Relaxed surfaces of Co6Si2B (P-62m)

Miller indices refer to the conventional cell with roughly a = 6.1 Å, c = 2.8 Å. A slab's termination, or an adsorbate's site, needn't be the most stable one. Unless it was free, the lattice is the bulk crystal's, which may come from another functional.

A (11-21) slab (12 B, 72 Co and 24 Si atoms), relaxed in r2SCAN with the first 36 atoms held:
108
Lattice="8.1757 0 0 0 10.9001 0 0 0 25.2262" pbc="T T F"
Si 2.263 1.895 11.066
Si 6.35 3.555 11.066
Si 6.35 7.345 11.066
Si 2.263 9.005 11.066
Co 4.561 2.063 11.291
Co 0.473 3.387 11.291
Co 0.473 7.513 11.291
Co 4.561 8.837 11.291
Co 6.962 1.311 11.607
Co 2.874 4.139 11.607
Co 2.874 6.761 11.607
Co 6.962 9.589 11.607
Co 0.98 0 11.738
Co 5.067 5.45 11.738
Co 3.466 0 12.129
B 5.513 0 12.132
B 1.425 5.45 12.132
Co 7.554 5.45 12.129
Si 0.472 1.895 13.095
Si 4.559 3.555 13.095
Si 4.559 7.345 13.095
Si 0.472 9.005 13.095
Co 2.77 2.063 13.319
Co 6.858 3.387 13.319
Co 6.858 7.513 13.319
Co 2.77 8.837 13.319
Co 5.171 1.311 13.635
Co 1.083 4.139 13.635
Co 1.083 6.761 13.635
Co 5.171 9.589 13.635
Co 7.364 0 13.767
Co 3.277 5.45 13.767
Co 1.675 0 14.157
B 3.722 0 14.16
Co 5.763 5.45 14.157
B 7.81 5.45 14.16
Si 5.841 1.898 7.035
Si 1.753 3.552 7.035
Si 1.753 7.348 7.035
Si 5.841 9.002 7.035
Co 8.166 2.012 7.316
Co 4.078 3.438 7.316
Co 4.078 7.462 7.316
Co 8.166 8.888 7.316
Co 2.351 1.29 7.635
Co 6.439 4.161 7.635
Co 6.439 6.74 7.635
Co 2.351 9.611 7.635
Co 4.568 0 7.724
Co 0.481 5.45 7.724
B 0.833 0 7.785
B 4.921 5.45 7.785
Co 6.979 0 8.019
Co 2.891 5.45 8.019
Si 4.11 1.874 9.024
Si 0.022 3.576 9.024
Si 0.022 7.324 9.024
Si 4.11 9.026 9.024
Co 6.399 2.094 9.306
Co 2.311 3.356 9.306
Co 2.311 7.544 9.306
Co 6.399 8.806 9.306
Co 0.61 1.273 9.514
Co 4.698 4.177 9.514
Co 4.698 6.723 9.514
Co 0.61 9.627 9.514
Co 2.808 0 9.729
Co 6.896 5.45 9.729
Co 5.284 0 10.1
B 7.307 0 10.07
Co 1.196 5.45 10.1
B 3.22 5.45 10.07
Si 6.913 1.864 15.081
Si 2.825 3.586 15.081
Si 2.825 7.314 15.081
Si 6.913 9.036 15.081
Co 1.042 2.156 15.422
Co 5.13 3.294 15.422
Co 5.13 7.606 15.422
Co 1.042 8.744 15.422
Co 3.392 1.335 15.67
Co 7.48 4.115 15.67
Co 7.48 6.785 15.67
Co 3.392 9.565 15.67
Co 5.557 0 15.772
Co 1.469 5.45 15.772
Co 8.104 0 16.024
Co 4.016 5.45 16.024
B 1.951 0 16.17
B 6.039 5.45 16.17
Co 7.276 1.927 17.313
Co 3.188 3.524 17.313
Co 3.188 7.377 17.313
Co 7.276 8.974 17.313
Si 4.89 1.93 17.486
Si 0.802 3.52 17.486
Si 0.802 7.38 17.486
Si 4.89 8.97 17.486
Co 3.594 0 17.722
Co 1.497 1.247 17.664
Co 5.585 4.203 17.664
Co 7.682 5.45 17.722
Co 5.585 6.697 17.664
Co 1.497 9.653 17.664
B 8.043 0 18.003
B 3.956 5.45 18.003
Co 6.018 0 18.103
Co 1.93 5.45 18.103

A (10-10) slab (2 B, 12 Co and 4 Si atoms), relaxed in r2SCAN:
18
Lattice="2.7057 0 0 0 6.1284 0 0 0 23.5953" pbc="T T F"
Si 0 2.967 7.071
Co 1.353 4.839 7.163
Co 0 0.727 7.733
Co 1.353 2.481 8.981
B 1.353 0.048 9.082
Co 0 4.633 9.131
Co 0 0.796 10.373
Si 0 3.064 10.912
Co 1.353 4.953 11.201
Co 1.353 1.889 12.395
Si 0 0 12.683
Co 0 3.86 13.223
Co 0 1.57 14.464
B 1.353 3.114 14.514
Co 1.353 5.547 14.614
Co 0 3.793 15.863
Co 1.353 1.777 16.433
Si 0 6.033 16.524

A (20-21) slab (12 B, 72 Co and 24 Si atoms, net moment 0.3 μB), relaxed in r2SCAN with the first 38 atoms held:
108
Lattice="8.1757 0 0 3.5818 11.6304 0 0 0 25.425" pbc="T T F"
Co 7.468 1.579 10.812
Co 5.171 7.395 10.812
Co 1.486 2.762 11.392
Si 2.769 4.772 11.424
Co 7.364 8.577 11.392
Si 8.647 10.588 11.424
Co 7.468 4.036 11.726
Co 5.067 4.851 11.692
Co 5.171 9.851 11.726
Co 10.945 10.666 11.692
Co 3.972 2.626 11.759
B 6.019 2.625 11.761
B 3.722 8.44 11.761
Co 9.851 8.441 11.759
Si 0.978 0.513 12.002
Si 6.856 6.328 12.002
Co 3.276 0.277 12.154
Co 9.155 6.093 12.154
Co 5.677 0.872 12.713
Co 3.38 6.687 12.713
Co 7.87 2.054 13.293
Si 9.153 4.065 13.324
Co 5.573 7.87 13.293
Si 6.856 9.88 13.324
Co 5.677 3.329 13.627
Co 3.276 4.144 13.593
Co 3.38 9.144 13.627
Co 9.155 9.959 13.593
Co 2.181 1.918 13.659
B 4.228 1.917 13.662
Co 8.06 7.733 13.659
B 10.107 7.733 13.662
Si 5.065 5.62 13.903
Si 10.944 11.436 13.903
Co 7.364 5.385 14.055
Co 5.067 11.2 14.055
Co 3.886 0.165 14.613
Co 9.765 5.98 14.613
Co 2.895 3 7.203
Si 0.839 0.383 7.47
Si 6.428 6.235 7.539
Co 4.991 4.422 7.686
Co 11.106 10.236 7.76
Si 4.893 2.066 7.944
Co 8.802 11.332 7.93
Co 3.036 0.479 8.042
Co 7.496 3.993 8.012
B 1.442 4.155 7.978
Co 2.855 5.516 7.971
Co 8.716 6.177 7.999
Si 10.49 7.867 7.99
Co 5.427 9.891 7.993
B 7.461 9.889 8.101
Co 4.595 7.548 8.319
Co 7.131 1.531 8.38
Co 1.146 2.342 8.806
Co 6.907 8.091 8.864
Co 9.091 9.207 9.303
Co 3.326 3.471 9.515
Si 4.545 5.542 9.571
Si 10.329 11.215 9.627
Co 5.838 3.312 9.812
Co 6.865 5.546 9.8
Co 3.467 9.132 9.831
B 5.509 9.148 9.847
Co 4.51 11.361 9.767
B 7.891 3.304 9.882
Co 9.268 4.754 9.866
Co 6.938 10.57 9.917
Si 2.724 1.245 10.132
Si 8.596 7.066 10.112
Co 5.011 1.04 10.203
Co 2.723 6.89 10.228
Co 6.031 1.398 15.18
Si 7.378 3.36 15.227
Co 3.762 7.201 15.194
Si 5.057 9.184 15.215
Co 0.387 1.225 15.495
B 2.43 1.165 15.543
Co 3.871 2.61 15.537
Co 1.473 3.47 15.494
Co 6.261 7.016 15.546
Co 9.765 8.428 15.534
Co 7.347 9.246 15.471
B 8.311 6.993 15.551
Si 3.273 4.918 15.772
Si 9.145 10.719 15.762
Co 5.557 4.588 15.941
Co 3.334 10.483 16.153
Co 7.914 5.312 16.64
Co 5.606 11.116 16.624
Co 4.245 0.568 17.023
Co 1.979 6.376 17.037
Co 6.706 0.496 17.316
Co 2.127 1.909 17.346
Co 7.83 2.699 17.33
Si 3.186 8.383 17.322
Co 5.574 8.463 17.302
B 0.492 0.75 17.405
Si 5.421 2.522 17.402
Co 4.467 6.315 17.378
Co 8.022 7.733 17.361
B 6.444 6.508 17.538
Co 3.696 4.084 17.814
Si 1.38 4.154 17.815
Co 9.566 9.821 17.751
Si 7.285 9.983 17.779
Co 6.188 4.593 18.206

A (21-30) slab (6 B, 36 Co and 12 Si atoms, net moment 0.1 μB), relaxed in r2SCAN with the first 18 atoms held:
54
Lattice="2.7057 0 0 0 16.4025 0 0 0 25.6689" pbc="T T F"
Si 0 2.183 11.083
Co 1.353 12.774 11.211
Co 0 8.035 11.529
Si 0 5.576 11.879
Co 0 14.775 11.984
Co 0 10.606 12.062
Co 1.353 0.537 12.155
Co 1.353 3.692 12.201
B 1.353 9.182 12.55
Si 0 12.674 13.119
Co 1.353 6.863 13.247
Co 0 2.123 13.566
Si 0 16.067 13.915
Co 0 8.864 14.021
Co 0 4.694 14.098
Co 1.353 11.028 14.192
Co 1.353 14.183 14.237
B 1.353 3.271 14.586
Co 1.353 8.134 7.242
Si 0 13.889 7.208
Co 0 3.465 7.474
Si 0 1.104 7.703
Co 0 5.93 7.948
Co 0 10.061 7.879
Co 1.353 12.132 7.984
Co 1.353 15.63 8.012
B 1.353 4.541 8.545
Si 0 8.021 9.099
Co 1.353 2.273 9.192
Co 0 13.966 9.491
Si 0 11.522 9.804
Co 0 0.107 9.993
Co 0 4.269 9.99
Co 1.353 6.408 10.134
Co 1.353 9.631 10.126
B 1.353 15.092 10.506
Si 0 6.758 15.161
Co 1.353 0.972 15.338
Co 0 12.571 15.613
Co 0 2.963 16.042
Si 0 10.192 15.972
Co 0 15.235 16.101
Co 1.353 5.118 16.206
Co 1.353 8.284 16.243
B 1.353 13.787 16.545
Si 0 0.874 17.34
Co 1.353 11.498 17.414
Co 0 6.635 17.711
Si 0 4.324 18.038
Co 0 13.452 18.012
Co 0 9.296 18.111
Co 1.353 15.482 18.099
Co 1.353 2.496 18.263
B 1.353 7.929 18.302
